Relaxed structures: R-3m RbLaO2(10-14) on Fm-3m BaF2(111)

4 cells of RbLaO2(10-14) on 7 of BaF2(111), with [1-210] along [1-21]; the film is strained by +1.3% and −2.1% in the plane and +0.6% along its normal. The learned potential PET-MAD placed the film on the substrate, for up to three pairs of terminations. DFT then relaxed up to 6 Å on each side of the interface, with the rest of the substrate held and the rest of the film rigid, and the same atoms of each slab alone.

The interface (42 Ba, 84 F, 28 La, 56 O and 28 Rb atoms), relaxed in r2SCAN+rVV10:
238
Lattice="0 7.5386 0 -15.2334 -3.7693 0 0 0 51.84" pbc="T T F"
F -13.057 -0.002 6.678
F -8.704 -0.002 6.678
F -4.352 -0.002 6.678
F -10.881 3.768 6.678
F -6.528 3.768 6.678
F -2.176 3.768 6.678
F 0 7.537 6.678
Ba -13.06 -2.518 7.503
Ba -10.884 1.251 7.503
Ba -6.532 1.251 7.503
Ba -2.179 1.251 7.503
Ba -8.708 5.02 7.503
Ba -4.355 5.02 7.503
Ba -0.003 5.02 7.503
F -10.882 -1.26 8.41
F -6.529 -1.26 8.41
F -13.058 2.509 8.41
F -8.706 2.509 8.41
F -4.353 2.509 8.41
F -0.001 2.509 8.41
F -2.177 6.278 8.41
F -13.056 -2.511 10.147
F -10.88 1.258 10.147
F -6.528 1.258 10.147
F -2.175 1.258 10.147
F -8.704 5.028 10.147
F -4.352 5.027 10.147
F 0.001 5.027 10.147
Ba -10.886 -1.257 11.056
Ba -6.533 -1.257 11.056
Ba -13.062 2.512 11.056
Ba -8.709 2.512 11.056
Ba -4.357 2.512 11.056
Ba -0.005 2.512 11.056
Ba -2.181 6.282 11.056
F -13.057 0 11.957
F -8.705 0 11.957
F -4.352 0 11.957
F 0 0 11.957
F -10.881 3.769 11.957
F -6.529 3.769 11.957
F -2.176 3.769 11.957
F -10.881 -1.256 13.734
F -6.529 -1.256 13.734
F -13.057 2.513 13.734
F -8.705 2.513 13.734
F -4.352 2.513 13.734
F 0 2.513 13.734
F -2.176 6.282 13.734
Ba -13.057 0 14.623
Ba -8.705 0 14.623
Ba -4.352 0 14.623
Ba 0 0 14.623
Ba -10.881 3.769 14.623
Ba -6.529 3.769 14.623
Ba -2.176 3.769 14.623
F -13.057 -2.513 15.511
F -10.881 1.256 15.511
F -6.529 1.256 15.511
F -2.176 1.256 15.511
F -8.705 5.026 15.511
F -4.352 5.026 15.511
F 0 5.026 15.511
F -13.057 0 17.288
F -8.705 0 17.288
F -4.352 0 17.288
F 0 0 17.288
F -10.881 3.769 17.288
F -6.529 3.769 17.288
F -2.176 3.769 17.288
Ba -13.057 -2.513 18.177
Ba -10.881 1.256 18.177
Ba -6.529 1.256 18.177
Ba -2.176 1.256 18.177
Ba -8.705 5.026 18.177
Ba -4.352 5.026 18.177
Ba 0 5.026 18.177
F -10.881 -1.256 19.065
F -6.529 -1.256 19.065
F -13.057 2.513 19.065
F -8.705 2.513 19.065
F -4.352 2.513 19.065
F 0 2.513 19.065
F -2.176 6.282 19.065
F -13.057 -2.513 20.842
F -10.881 1.256 20.842
F -6.529 1.256 20.842
F -2.176 1.256 20.842
F -8.705 5.026 20.842
F -4.352 5.026 20.842
F 0 5.026 20.842
Ba -15.231 -1.274 21.742
Ba -6.537 -1.25 21.746
Ba -10.857 -1.25 21.732
Ba -13.082 2.523 21.741
Ba -8.712 2.492 21.741
Ba -4.343 2.519 21.743
Ba -2.169 6.284 21.745
F -13.044 -0.006 22.625
F -10.885 3.771 22.623
F -2.159 3.772 22.64
F -8.683 -0.006 22.654
F -4.362 0.004 22.653
F -0.02 -0.004 22.665
F -6.541 3.769 22.654
F -15.218 -1.284 24.402
F -10.85 -1.236 24.397
F -13.051 2.516 24.391
F -8.716 2.51 24.407
F -4.353 2.584 24.4
F -2.194 6.302 24.42
F -6.509 -1.305 24.459
Ba -13.004 -0.016 25.224
Ba -10.929 3.769 25.239
Ba -4.361 -0.007 25.297
Ba -6.568 3.744 25.255
Ba -2.084 3.788 25.305
Ba -0.085 0.004 25.441
Ba -8.668 -0.017 25.455
F -15.11 1.276 25.942
F -6.469 1.284 26.023
F -13.073 -2.493 26.065
F -2.313 1.342 26.105
F -8.802 5.025 26.1
F -10.877 1.329 26.206
F -4.231 5.108 26.322
O -8.669 -0.26 28.288
O -1.144 3.498 28.363
O -1.016 7.206 28.358
Rb -14.005 1.611 28.523
Rb -6.293 5.409 28.514
Rb -13.904 -2.153 28.632
La -2.579 5.36 28.64
La -10.027 -2.21 28.695
La -10.14 1.588 28.689
Rb -6.37 1.611 28.696
La -2.47 1.576 28.68
O -8.638 3.42 28.663
O -11.715 -0.341 28.943
O -4.111 -0.258 28.87
O -11.67 3.505 28.872
O -4.107 3.424 28.978
O -10.264 -2.179 31.039
O -2.681 5.369 30.991
O -10.321 1.571 31.077
O -2.657 1.57 31.078
La -11.882 -0.303 31.317
Rb -8.048 -0.289 31.346
La -4.257 -0.29 31.331
La -11.875 3.467 31.323
La -4.258 3.464 31.324
Rb -0.437 3.486 31.322
Rb -0.432 7.224 31.329
Rb -8.053 3.469 31.393
O -13.432 -2.203 31.598
O -13.435 1.596 31.587
O -5.805 1.569 31.619
O -5.809 5.371 31.588
O -12.017 -0.31 33.785
O -4.4 -0.31 33.785
O -12.017 3.459 33.785
O -4.4 3.459 33.785
La -13.584 -2.184 34.046
Rb -9.779 -2.18 34.048
La -13.584 1.585 34.046
Rb -9.779 1.589 34.048
La -5.967 1.585 34.046
Rb -2.162 1.589 34.048
La -5.967 5.354 34.046
Rb -2.162 5.359 34.048
O -15.159 -0.289 34.305
O -7.542 -0.289 34.305
O -15.159 3.48 34.305
O -7.542 3.48 34.305
O -13.758 -2.195 36.49
O -13.758 1.575 36.49
O -6.142 1.575 36.49
O -6.142 5.344 36.49
Rb -11.52 -0.295 36.752
La -7.709 -0.299 36.751
Rb -3.904 -0.295 36.752
Rb -11.52 3.474 36.752
La -7.709 3.47 36.751
Rb -3.904 3.474 36.752
La -0.092 3.47 36.751
La -0.092 7.239 36.751
O -9.284 -2.174 37.01
O -9.284 1.596 37.01
O -1.667 1.596 37.01
O -1.667 5.365 37.01
O -7.883 -0.31 39.195
O -7.883 3.459 39.195
O -0.266 3.459 39.195
O -0.266 7.228 39.195
Rb -13.262 -2.18 39.457
La -9.451 -2.184 39.455
Rb -13.262 1.589 39.457
La -9.451 1.585 39.455
Rb -5.645 1.589 39.457
La -1.834 1.585 39.455
Rb -5.645 5.359 39.457
La -1.834 5.354 39.455
O -11.025 -0.289 39.714
O -3.409 -0.289 39.714
O -11.025 3.48 39.714
O -3.409 3.48 39.714
O -9.585 -2.18 41.894
O -9.585 1.589 41.894
O -1.968 1.589 41.894
O -1.968 5.358 41.894
Rb -14.988 -0.294 42.138
Rb -7.371 -0.294 42.138
Rb -14.988 3.475 42.138
Rb -7.371 3.475 42.138
La -11.111 -0.297 42.2
La -3.494 -0.297 42.2
La -11.111 3.473 42.2
La -3.494 3.473 42.2
O -12.714 -2.179 42.451
O -12.714 1.591 42.451
O -5.097 1.591 42.451
O -5.097 5.36 42.451
O -11.314 -0.298 44.569
O -3.697 -0.298 44.569
O -11.314 3.471 44.569
O -3.697 3.471 44.569
La -12.964 -2.177 44.765
La -12.964 1.592 44.765
La -5.348 1.592 44.765
La -5.348 5.361 44.765
O -14.395 -0.301 44.893
O -6.778 -0.301 44.893
O -14.395 3.468 44.893
O -6.778 3.468 44.893
Rb -9.09 -2.182 45.109
Rb -9.09 1.588 45.109
Rb -1.474 1.588 45.109
Rb -1.474 5.357 45.109

The strained slab of R-3m RbLaO2(10-14) alone (28 La, 56 O and 28 Rb atoms), relaxed in r2SCAN+rVV10:
112
Lattice="0 7.5386 0 -15.2334 -3.7693 0 0 0 30.24" pbc="T T F"
Rb -13.892 -2.193 6.83
Rb -13.892 1.577 6.829
Rb -6.276 1.573 6.823
Rb -6.275 5.344 6.836
O -8.588 -0.308 6.984
O -8.588 3.46 6.984
O -0.972 3.462 6.984
O -0.972 7.231 6.984
La -10.024 -2.193 7.113
La -10.024 1.577 7.113
La -2.408 1.577 7.113
La -2.407 5.346 7.113
O -11.652 -0.31 7.289
O -4.035 -0.309 7.289
O -11.652 3.46 7.289
O -4.035 3.46 7.289
O -10.262 -2.193 9.418
O -10.263 1.577 9.418
O -2.646 1.577 9.418
O -2.646 5.346 9.418
La -11.868 -0.309 9.683
La -4.251 -0.309 9.684
La -11.869 3.46 9.684
La -4.252 3.46 9.683
Rb -8.013 -0.306 9.753
Rb -8.014 3.461 9.754
Rb -0.397 3.462 9.754
Rb -0.396 7.231 9.753
O -13.392 -2.194 9.961
O -13.392 1.576 9.961
O -5.775 1.576 9.962
O -5.775 5.345 9.961
O -11.973 -0.317 12.159
O -4.356 -0.317 12.159
O -11.973 3.452 12.159
O -4.356 3.452 12.159
La -13.54 -2.191 12.419
Rb -9.735 -2.187 12.421
La -13.54 1.578 12.419
Rb -9.735 1.582 12.421
La -5.923 1.578 12.419
Rb -2.118 1.582 12.421
La -5.923 5.347 12.419
Rb -2.118 5.351 12.421
O -15.115 -0.296 12.678
O -7.498 -0.296 12.678
O -15.115 3.473 12.678
O -7.498 3.473 12.678
O -13.714 -2.202 14.863
O -13.714 1.567 14.863
O -6.098 1.567 14.863
O -6.098 5.337 14.863
Rb -11.476 -0.303 15.126
La -7.665 -0.307 15.124
Rb -3.86 -0.303 15.126
Rb -11.476 3.467 15.126
La -7.665 3.463 15.124
Rb -3.86 3.467 15.126
La -0.048 3.463 15.124
La -0.048 7.232 15.124
O -9.24 -2.181 15.383
O -9.24 1.588 15.383
O -1.623 1.588 15.383
O -1.623 5.358 15.383
O -7.839 -0.317 17.568
O -7.839 3.452 17.568
O -0.222 3.452 17.568
O -0.222 7.221 17.568
Rb -13.218 -2.187 17.83
La -9.407 -2.191 17.828
Rb -13.218 1.582 17.83
La -9.407 1.578 17.828
Rb -5.601 1.582 17.83
La -1.79 1.578 17.828
La -1.79 5.347 17.828
Rb -5.601 5.351 17.83
O -10.981 -0.296 18.088
O -3.365 -0.296 18.088
O -10.981 3.473 18.088
O -3.365 3.473 18.088
O -9.541 -2.187 20.267
O -9.541 1.582 20.267
O -1.924 1.582 20.267
O -1.924 5.351 20.267
Rb -14.944 -0.301 20.511
Rb -7.327 -0.301 20.511
Rb -14.944 3.468 20.511
Rb -7.327 3.468 20.511
La -11.067 -0.304 20.573
La -3.45 -0.304 20.573
La -11.067 3.466 20.573
La -3.45 3.466 20.573
O -12.67 -2.186 20.824
O -12.67 1.584 20.824
O -5.053 1.584 20.824
O -5.053 5.353 20.824
O -11.27 -0.306 22.943
O -3.653 -0.306 22.943
O -11.27 3.464 22.943
O -3.653 3.464 22.943
La -12.92 -2.184 23.138
La -12.92 1.585 23.138
La -5.304 1.585 23.138
La -5.304 5.354 23.138
O -14.351 -0.308 23.266
O -6.734 -0.308 23.266
O -14.351 3.461 23.266
O -6.734 3.461 23.266
Rb -9.046 -2.189 23.482
Rb -9.046 1.58 23.482
Rb -1.43 1.58 23.482
Rb -1.43 5.35 23.482
